Relaxed structures from a DFT study of gaseous Ru(PMe3); name: (trimethylphosphine)ruthenium

They can include metastable forms and fragments. An ion may have rearranged or come apart. Learned potentials proposed many of the starting structures.

The neutral form of Ru(PMe3) (3 C, 9 H, 1 P and 1 Ru atoms, triplet), relaxed in ωB97X-D3(BJ):
14
pbc="F F F"
Ru 1.248 -1.484 2.054
C -0.715 1.093 0.989
P 0.293 -0.348 0.482
C -0.894 -1.24 -0.588
C 1.382 0.417 -0.774
H -1.157 1.602 0.117
H -1.519 0.757 1.66
H -0.083 1.802 1.543
H -1.323 -0.575 -1.355
H -0.38 -2.079 -1.08
H -1.704 -1.652 0.031
H 2.083 1.104 -0.278
H 1.969 -0.368 -1.272
H 0.8 0.972 -1.528

The cation of Ru(PMe3) (3 C, 9 H, 1 P and 1 Ru atoms, charge +1, quartet), relaxed in ωB97X-D3(BJ):
14
pbc="F F F"
Ru 1.244 -1.489 2.076
C -0.735 1.114 1.005
P 0.239 -0.286 0.399
C -0.906 -1.268 -0.601
C 1.417 0.423 -0.778
H -1.19 1.651 0.16
H -1.532 0.757 1.673
H -0.089 1.808 1.563
H -1.355 -0.641 -1.386
H -0.371 -2.104 -1.074
H -1.708 -1.674 0.033
H 2.107 1.102 -0.258
H 2 -0.378 -1.256
H 0.879 0.986 -1.556

The anion of Ru(PMe3) (3 C, 9 H, 1 P and 1 Ru atoms, charge -1, doublet), relaxed in ωB97X-D3(BJ):
14
pbc="F F F"
Ru 1.269 -1.485 2.081
C -0.714 1.088 0.971
P 0.328 -0.383 0.538
C -0.884 -1.233 -0.579
C 1.363 0.419 -0.775
H -1.163 1.571 0.084
H -1.513 0.763 1.654
H -0.089 1.818 1.508
H -1.31 -0.556 -1.341
H -0.375 -2.071 -1.079
H -1.696 -1.651 0.035
H 2.06 1.123 -0.294
H 1.964 -0.359 -1.272
H 0.76 0.955 -1.529
